Relaxed crystal structures

Ag2InTe3 (Imm2), relaxed in r2SCAN+rVV10:
{"group": "Imm2", "cell": {"a": 4.406, "b": 13.505, "c": 6.514}, "sites": [["In", "2a", 0, 0, 0], ["Ag", "4d", 0, 0.3324, 0.0163], ["Te", "2b", 0, 0.5, 0.7712], ["Te", "4d", 0, 0.1714, 0.7625]]}
